Relaxed surfaces of RhLiMg4F12 (I41md)

Miller indices refer to the conventional cell with roughly a = 6.6 Å, c = 18.3 Å. A slab's termination, or an adsorbate's site, needn't be the most stable one. Unless it was free, the lattice is the bulk crystal's, which may come from another functional.

A (100) slab with CO added as an adsorbate (1 C, 72 F, 6 Li, 24 Mg, 1 O and 6 Rh atoms), relaxed in r2SCAN with the first 66 atoms held:
110
Lattice="6.5333 0 0 0 18.3846 0 0 0 23.5207" pbc="T T F"
F 3.267 1.466 5.924
F 3.267 7.698 5.872
F 3.267 10.653 5.947
F 3.267 4.552 5.975
F 3.267 13.805 5.965
F 3.267 16.762 6.022
Mg 3.267 2.961 7.044
F 1.239 6.108 7.037
Mg 3.267 6.088 7.047
F 5.295 6.108 7.037
Li 3.267 12.366 6.999
F 1.236 3.047 7.105
F 5.297 3.047 7.105
F 1.231 9.157 7.099
F 5.302 9.157 7.099
F 1.229 12.224 7.147
F 5.305 12.224 7.147
Mg 3.267 18.326 7.09
F 1.277 0.061 7.202
F 5.256 0.061 7.202
Rh 3.267 9.172 7.168
Mg 3.267 15.252 7.166
Mg 0 1.475 7.317
Mg 0 4.533 7.317
Mg 0 7.564 7.336
Mg 0 10.732 7.33
Rh 0 13.805 7.252
F 1.221 15.315 7.282
F 5.312 15.315 7.282
Li 0 17.024 7.329
F 3.267 7.574 8.412
F 3.267 1.596 8.543
F 3.267 4.633 8.513
F 3.267 10.649 8.508
F 3.267 13.829 8.585
F 3.267 16.839 8.574
F 0 4.671 9.189
F 0 7.619 9.22
F 0 10.659 9.217
F 0 13.736 9.198
F 0 1.595 9.256
F 0 16.918 9.253
F 1.988 0.039 10.51
F 4.546 0.039 10.51
Rh 0 0.067 10.51
Mg 3.267 1.612 10.51
F 1.981 3.147 10.51
F 4.553 3.147 10.51
Li 0 3.191 10.51
Rh 3.267 4.655 10.51
Mg 0 6.067 10.51
F 1.971 6.159 10.51
F 4.562 6.159 10.51
Li 3.267 7.732 10.51
Mg 0 9.122 10.51
F 1.935 9.192 10.51
F 4.598 9.192 10.51
Mg 3.267 10.635 10.51
Mg 0 12.144 10.51
F 1.949 12.187 10.51
F 4.584 12.187 10.51
Mg 3.267 13.742 10.51
F 1.927 15.286 10.51
F 4.607 15.286 10.51
Mg 0 15.401 10.51
Mg 3.267 16.783 10.51
F 0 1.596 11.767
F 0 4.672 11.833
F 0.001 7.618 11.803
F 6.528 10.648 11.8
F 6.52 13.732 11.792
F 6.529 16.924 11.768
F 3.288 13.821 12.447
F 3.268 1.594 12.482
F 3.267 4.632 12.511
F 3.277 10.651 12.52
F 3.276 16.843 12.453
F 3.269 7.576 12.617
Mg 0.002 1.478 13.702
Mg 0.001 4.535 13.704
Mg 0.002 7.564 13.685
Mg 0.002 10.731 13.674
F 1.236 15.326 13.673
F 5.317 15.314 13.75
Li 0.002 17.034 13.661
F 1.278 0.061 13.825
F 5.259 0.062 13.83
F 1.245 12.219 13.838
Mg 3.272 15.258 13.836
F 1.238 3.048 13.92
F 5.298 3.048 13.92
F 1.233 9.159 13.926
Rh 3.269 9.174 13.859
F 5.305 9.159 13.929
F 5.318 12.23 13.914
Rh 0.023 13.813 13.863
Mg 3.269 18.327 13.935
Mg 3.268 2.963 13.976
F 1.24 6.108 13.988
Mg 3.268 6.089 13.977
F 5.296 6.109 13.989
Li 3.269 12.38 13.992
F 3.265 16.757 15.004
F 3.266 1.467 15.102
F 3.268 4.552 15.05
F 3.267 10.661 15.077
F 3.203 13.818 15.063
F 3.266 7.698 15.155
C 0.095 13.922 15.692
O 0.139 13.992 16.816

A (100) slab (72 F, 6 Li, 24 Mg and 6 Rh atoms), relaxed in r2SCAN with the first 66 atoms held:
108
Lattice="6.5333 0 0 0 18.3846 0 0 0 23.5207" pbc="T T F"
F 3.267 1.466 5.924
F 3.267 7.698 5.872
F 3.267 10.653 5.947
F 3.267 4.552 5.975
F 3.267 13.805 5.965
F 3.267 16.762 6.022
Mg 3.267 2.961 7.044
F 1.239 6.108 7.037
Mg 3.267 6.088 7.047
F 5.295 6.108 7.037
Li 3.267 12.366 6.999
F 1.236 3.047 7.105
F 5.297 3.047 7.105
F 1.231 9.157 7.099
F 5.302 9.157 7.099
F 1.229 12.224 7.147
F 5.305 12.224 7.147
Mg 3.267 18.326 7.09
F 1.277 0.061 7.202
F 5.256 0.061 7.202
Rh 3.267 9.172 7.168
Mg 3.267 15.252 7.166
Mg 0 1.475 7.317
Mg 0 4.533 7.317
Mg 0 7.564 7.336
Mg 0 10.732 7.33
Rh 0 13.805 7.252
F 1.221 15.315 7.282
F 5.312 15.315 7.282
Li 0 17.024 7.329
F 3.267 7.574 8.412
F 3.267 1.596 8.543
F 3.267 4.633 8.513
F 3.267 10.649 8.508
F 3.267 13.829 8.585
F 3.267 16.839 8.574
F 0 4.671 9.189
F 0 7.619 9.22
F 0 10.659 9.217
F 0 13.736 9.198
F 0 1.595 9.256
F 0 16.918 9.253
F 1.988 0.039 10.51
F 4.546 0.039 10.51
Rh 0 0.067 10.51
Mg 3.267 1.612 10.51
F 1.981 3.147 10.51
F 4.553 3.147 10.51
Li 0 3.191 10.51
Rh 3.267 4.655 10.51
Mg 0 6.067 10.51
F 1.971 6.159 10.51
F 4.562 6.159 10.51
Li 3.267 7.732 10.51
Mg 0 9.122 10.51
F 1.935 9.192 10.51
F 4.598 9.192 10.51
Mg 3.267 10.635 10.51
Mg 0 12.144 10.51
F 1.949 12.187 10.51
F 4.584 12.187 10.51
Mg 3.267 13.742 10.51
F 1.927 15.286 10.51
F 4.607 15.286 10.51
Mg 0 15.401 10.51
Mg 3.267 16.783 10.51
F 0 1.595 11.764
F 0 4.671 11.831
F 0 7.619 11.801
F 6.527 10.659 11.803
F 6.521 13.736 11.822
F 6.53 16.918 11.767
F 3.286 13.829 12.435
F 3.274 16.838 12.447
F 3.268 1.595 12.478
F 3.267 4.632 12.508
F 3.275 10.648 12.512
F 3.269 7.573 12.608
Mg 0.001 1.475 13.703
Mg 0 4.533 13.704
Mg 0.001 7.564 13.685
Mg 0 10.732 13.69
F 1.226 15.32 13.7
Li 0.002 17.023 13.691
F 1.279 0.061 13.816
F 5.258 0.06 13.822
F 1.238 12.219 13.839
Rh 0.013 13.805 13.768
F 5.317 15.308 13.773
F 1.237 3.046 13.916
F 5.298 3.046 13.916
F 1.231 9.157 13.918
Rh 3.267 9.171 13.851
F 5.303 9.156 13.924
F 5.315 12.228 13.907
Mg 3.266 15.252 13.854
Mg 3.268 18.326 13.93
Mg 3.267 2.961 13.976
F 1.239 6.107 13.983
Mg 3.267 6.088 13.974
F 5.295 6.108 13.984
Li 3.265 12.366 14.02
F 3.267 4.551 15.046
F 3.263 16.762 14.998
F 3.267 1.466 15.097
F 3.264 7.697 15.148
F 3.264 10.653 15.071
F 3.207 13.806 15.054
